Relaxed structures from a DFT study of a free-standing (10-10) film of 12 cation layers cut from α (corundum, R-3c) Al2O3; indexed on a 4.8 × 4.8 × 13.0 Å cell, with 3 HF taken up on each face per 62 Å² cell

They can include metastable forms, forms that only their symmetry keeps from distorting, and reference structures, such as a clean host or a free molecule. Many lattices were held, and may come from another functional. Learned potentials proposed many of the starting structures, and made any amorphous part.

A film (48 Al, 6 F, 6 H and 72 O atoms), relaxed in r2SCAN+rVV10:
132
Lattice="4.7496 0 0 0 12.9631 0 0 0 32.8" pbc="T T F"
H 2.903 2.557 7.002
F 1.8 7.639 7.419
F 3.086 5.227 7.611
O 2.322 2.467 7.764
H 1.08 9.043 7.933
H 0.447 5.446 8.016
O 2.962 12.237 8.165
O 0.895 9.778 8.57
Al 2.342 0.829 8.679
O 1.007 5.411 8.808
Al 2.446 6.799 8.763
Al 2.505 4.058 8.854
F 4.201 3.385 8.953
O 4.042 7.517 9.003
Al 2.251 10.874 8.973
O 0.647 1.001 9.073
Al 0.017 8.886 10.013
O 3.111 5.38 10.087
O 3.282 1.121 10.231
Al 0.067 2.369 10.242
Al 4.734 6.303 10.214
O 1.486 7.58 10.177
O 3.206 9.887 10.176
O 1.696 3.232 10.314
O 1.468 11.792 10.256
Al 0.04 12.825 10.335
O 4.014 7.577 11.494
O 0.732 1.115 11.576
Al 2.402 1.942 11.642
O 3.857 3.237 11.605
Al 2.391 4.582 11.582
Al 2.363 8.371 11.571
O 0.937 9.673 11.553
Al 2.359 11.03 11.627
O 0.737 5.412 11.676
O 3.982 11.921 11.715
O 3.104 9.72 12.814
O 1.667 3.257 12.861
Al 0.01 10.534 12.929
Al 4.742 0.234 13.029
Al 0.011 4.09 12.966
O 3.305 5.404 12.961
Al 4.747 6.737 12.95
O 1.436 11.87 12.998
O 3.1 1.083 13.11
O 1.652 7.555 13.075
O 0.73 5.401 14.219
O 4.009 11.877 14.235
Al 2.376 6.241 14.329
O 3.829 7.566 14.333
Al 2.377 8.879 14.324
O 0.923 1.08 14.372
Al 2.38 2.407 14.359
O 0.727 9.718 14.435
Al 2.368 12.72 14.362
O 4.03 3.243 14.458
O 3.105 1.081 15.619
O 1.647 7.56 15.589
Al 0.001 1.924 15.734
O 1.458 3.243 15.722
Al 0.001 4.562 15.706
Al 0.001 8.4 15.7
O 3.294 9.725 15.703
Al 4.747 11.04 15.711
O 3.103 5.401 15.817
O 1.644 11.883 15.841
O 4.023 3.241 16.983
O 0.732 9.723 16.961
Al 2.375 0.242 17.101
Al 2.376 4.08 17.094
O 0.919 5.399 17.078
Al 2.375 6.719 17.066
Al 2.378 10.565 17.091
O 3.832 11.88 17.098
O 0.729 1.082 17.211
O 4.021 7.561 17.182
O 3.096 5.399 18.342
Al 4.746 6.235 18.441
O 1.454 7.563 18.429
Al 0.008 8.885 18.439
O 1.649 11.888 18.367
O 3.297 1.076 18.468
Al 0 2.402 18.471
Al 4.749 12.727 18.477
O 1.647 3.241 18.581
O 3.117 9.729 18.566
O 0.724 1.088 19.726
O 4.026 7.559 19.691
O 3.821 3.238 19.84
Al 2.365 4.552 19.834
Al 2.384 8.409 19.772
O 0.94 9.736 19.803
Al 2.379 1.906 19.851
O 0.71 5.385 19.939
Al 2.366 11.072 19.872
O 4.022 11.886 19.987
O 1.639 3.231 21.124
O 3.144 9.685 21.086
Al 0.012 0.272 21.23
Al 4.734 4.061 21.219
O 3.269 5.405 21.195
Al 4.723 6.7 21.158
O 1.644 7.528 21.225
Al 0.018 10.576 21.173
O 1.439 11.933 21.248
O 3.112 1.065 21.307
O 0.68 5.41 22.486
Al 2.336 8.781 22.466
O 0.908 9.814 22.545
O 0.89 1.063 22.624
Al 2.391 2.34 22.587
Al 2.309 6.274 22.558
O 3.843 7.522 22.57
O 3.919 11.719 22.625
O 4.014 3.262 22.714
Al 2.359 12.72 22.788
O 1.729 7.642 23.727
O 3.082 1.126 23.798
F 2.924 5.258 23.847
Al 0.124 10.732 23.829
Al 4.62 4.584 23.946
Al 4.679 1.843 24.038
O 1.368 3.232 23.993
Al 0.033 7.814 24.121
O 1.481 11.828 24.231
O 4.163 9.369 24.636
H 1.928 3.197 24.784
H 1.296 12.563 24.868
O 0.053 6.176 25.036
F 4.038 3.416 25.19
F 0.575 1.004 25.382
H 4.221 6.086 25.798

A film (48 Al, 6 F, 6 H and 72 O atoms), relaxed in r2SCAN+rVV10:
132
Lattice="4.7496 0 0 0 12.9631 0 0 0 32.5" pbc="T T F"
H 3.293 8.948 6.98
F 2.957 1.165 7.151
F 1.66 11.755 7.36
O 2.478 8.983 7.494
H 3.667 2.561 7.662
H 4.318 11.939 7.747
O 1.771 5.76 7.912
O 3.853 3.298 8.298
Al 2.397 7.318 8.415
Al 2.301 0.317 8.484
O 3.754 11.883 8.536
Al 2.247 10.548 8.573
O 0.708 1.038 8.736
Al 2.496 4.392 8.701
F 0.584 9.819 8.652
O 4.106 7.471 8.787
Al 4.733 2.405 9.74
O 1.637 11.855 9.817
O 3.264 1.094 9.906
O 1.545 3.404 9.905
Al 0.018 12.785 9.946
O 3.285 5.308 9.982
O 1.469 7.615 9.955
Al 4.685 8.852 9.974
Al 4.716 6.336 10.051
O 3.066 9.725 10.054
O 0.739 1.094 11.227
Al 2.389 1.886 11.3
O 3.816 3.189 11.279
O 4.021 7.595 11.292
O 0.896 9.723 11.333
Al 2.364 11.067 11.312
Al 2.395 4.545 11.352
O 0.774 5.44 11.435
Al 2.354 8.433 11.369
O 4.017 11.898 11.412
O 1.65 3.238 12.541
O 3.089 9.742 12.593
Al 0.007 0.257 12.684
Al 4.744 4.051 12.652
O 3.32 5.388 12.717
Al 0.014 6.716 12.746
Al 4.743 10.576 12.697
O 1.451 11.887 12.695
O 3.101 1.075 12.808
O 1.654 7.566 12.829
O 0.746 5.394 13.952
O 4.025 11.887 13.955
O 0.925 1.084 14.068
Al 2.379 2.396 14.052
Al 2.387 6.24 14.076
O 3.833 7.564 14.088
Al 2.376 8.893 14.086
Al 2.378 12.724 14.067
O 4.029 3.235 14.161
O 0.726 9.729 14.184
O 3.108 1.08 15.327
O 1.65 7.564 15.332
Al 0.005 1.916 15.438
O 1.462 3.24 15.427
Al 0.007 4.553 15.424
Al 0.005 8.411 15.447
Al 0.004 11.051 15.443
O 3.298 9.731 15.451
O 3.111 5.398 15.55
O 1.653 11.889 15.559
O 4.028 3.238 16.693
O 0.737 9.729 16.701
Al 2.38 0.248 16.813
Al 2.379 4.075 16.808
O 0.924 5.395 16.802
Al 2.381 6.716 16.804
Al 2.382 10.574 16.827
O 3.837 11.887 16.824
O 0.734 1.084 16.924
O 4.025 7.563 16.918
O 3.101 5.398 18.068
O 1.655 11.892 18.091
O 3.302 1.08 18.184
Al 0.005 2.403 18.184
Al 0.002 6.234 18.167
O 1.458 7.562 18.162
Al 0.013 8.887 18.176
Al 0.004 12.731 18.2
O 1.651 3.24 18.297
O 3.122 9.733 18.299
O 0.729 1.089 19.443
O 4.03 7.561 19.421
Al 2.39 8.411 19.503
O 0.945 9.738 19.534
Al 2.385 1.907 19.567
O 3.827 3.239 19.556
Al 2.37 4.552 19.555
Al 2.371 11.074 19.6
O 0.715 5.385 19.662
O 4.027 11.889 19.712
O 1.644 3.231 20.841
O 3.149 9.687 20.816
Al 0.018 0.276 20.949
Al 4.739 4.06 20.937
O 3.273 5.405 20.918
Al 4.728 6.7 20.885
Al 0.022 10.579 20.903
O 3.117 1.068 21.025
O 1.649 7.529 20.953
O 1.443 11.936 20.974
O 0.686 5.411 22.208
Al 2.34 8.782 22.194
O 0.895 1.064 22.343
Al 2.396 2.34 22.304
Al 2.314 6.274 22.282
O 3.849 7.522 22.297
O 0.913 9.815 22.274
O 4.019 3.262 22.431
O 3.922 11.718 22.352
Al 2.363 12.72 22.513
O 3.087 1.128 23.517
O 1.734 7.641 23.455
F 2.93 5.255 23.568
Al 0.129 10.733 23.557
O 1.374 3.233 23.71
Al 4.626 4.584 23.664
Al 4.683 1.845 23.757
Al 0.039 7.814 23.849
O 1.484 11.831 23.957
O 4.171 9.368 24.367
H 1.935 3.197 24.501
H 1.298 12.567 24.592
O 0.058 6.173 24.758
F 4.044 3.413 24.905
F 0.58 1.006 25.1
H 4.225 6.08 25.52

A film (48 Al, 6 F, 6 H and 72 O atoms), relaxed in r2SCAN+rVV10:
132
Lattice="4.7496 0 0 0 12.9631 0 0 0 32.3" pbc="T T F"
H 3.294 8.95 7.002
F 2.958 1.163 7.174
F 1.659 11.756 7.386
O 2.479 8.984 7.517
H 3.667 2.56 7.684
H 4.318 11.939 7.772
O 1.779 5.761 7.926
O 3.853 3.298 8.319
Al 2.397 7.319 8.436
Al 2.3 0.317 8.508
Al 2.248 10.548 8.598
O 3.755 11.883 8.561
Al 2.497 4.393 8.721
F 0.584 9.819 8.676
O 0.707 1.038 8.759
O 4.107 7.472 8.81
Al 4.732 2.406 9.762
O 1.636 11.856 9.842
O 3.264 1.094 9.929
O 1.544 3.407 9.926
O 3.283 5.309 10.004
O 1.469 7.613 9.978
Al 4.684 8.852 9.997
Al 0.018 12.786 9.971
Al 4.713 6.338 10.076
O 3.065 9.725 10.078
O 0.738 1.094 11.25
Al 2.389 1.886 11.324
O 3.815 3.189 11.302
O 4.02 7.596 11.316
Al 2.363 11.067 11.336
Al 2.393 4.546 11.374
Al 2.353 8.432 11.393
O 0.895 9.722 11.356
O 4.016 11.898 11.436
O 0.772 5.441 11.459
O 1.649 3.238 12.564
O 3.087 9.741 12.617
Al 0.007 0.257 12.708
Al 4.742 4.051 12.677
O 3.317 5.388 12.741
Al 4.742 10.576 12.721
O 1.449 11.887 12.72
O 3.101 1.075 12.832
Al 0.012 6.716 12.771
O 1.652 7.566 12.853
O 0.744 5.394 13.976
O 4.024 11.886 13.98
O 0.924 1.084 14.092
Al 2.376 2.396 14.075
Al 2.385 6.24 14.1
O 3.831 7.564 14.113
Al 2.374 8.893 14.11
Al 2.377 12.724 14.092
O 4.027 3.235 14.185
O 0.724 9.728 14.209
O 3.106 1.08 15.352
Al 0.005 4.554 15.449
O 1.648 7.564 15.357
Al 0.003 1.916 15.463
O 1.46 3.24 15.452
Al 0.003 8.411 15.472
O 3.296 9.731 15.475
Al 0.002 11.051 15.468
O 3.109 5.398 15.575
O 1.651 11.889 15.584
O 4.026 3.239 16.718
O 0.734 9.729 16.726
Al 2.377 0.248 16.838
Al 2.377 4.076 16.833
O 0.921 5.396 16.826
Al 2.378 6.717 16.83
O 3.835 11.887 16.85
O 0.731 1.084 16.949
O 4.022 7.563 16.944
Al 2.38 10.574 16.852
O 3.098 5.399 18.093
O 1.651 11.892 18.116
O 3.298 1.081 18.209
Al 0.002 2.404 18.209
Al 4.749 6.234 18.191
O 1.456 7.563 18.189
Al 0.01 8.888 18.202
Al 0.001 12.732 18.226
O 1.649 3.241 18.321
O 3.119 9.733 18.326
O 4.027 7.561 19.448
O 0.725 1.089 19.469
Al 2.386 8.412 19.531
Al 2.381 1.908 19.593
O 3.824 3.24 19.581
Al 2.367 4.552 19.58
O 0.942 9.74 19.56
Al 2.367 11.076 19.625
O 0.712 5.386 19.684
O 4.023 11.89 19.738
O 3.147 9.687 20.843
O 1.641 3.229 20.865
O 3.27 5.405 20.945
Al 4.727 6.694 20.909
Al 0.018 10.582 20.927
Al 0.013 0.279 20.977
Al 4.737 4.06 20.964
O 1.645 7.531 20.985
O 1.439 11.938 20.999
O 3.112 1.07 21.051
O 0.69 5.402 22.223
Al 2.338 8.789 22.225
Al 2.392 2.341 22.33
Al 2.309 6.275 22.304
O 3.843 7.513 22.324
O 0.908 9.818 22.297
O 0.888 1.069 22.372
O 3.917 11.72 22.376
O 4.01 3.271 22.459
Al 2.356 12.721 22.54
O 3.081 1.125 23.542
O 1.731 7.655 23.491
F 2.958 5.307 23.625
Al 0.121 10.733 23.579
O 1.379 3.243 23.74
Al 4.622 4.578 23.703
Al 4.674 1.846 23.793
Al 0.022 7.807 23.865
O 1.477 11.829 23.982
O 4.152 9.365 24.374
H 1.942 3.187 24.529
H 1.29 12.566 24.617
O 0.104 6.141 24.784
F 4.035 3.37 24.915
F 0.582 0.999 25.127
H 0.92 6.176 25.298
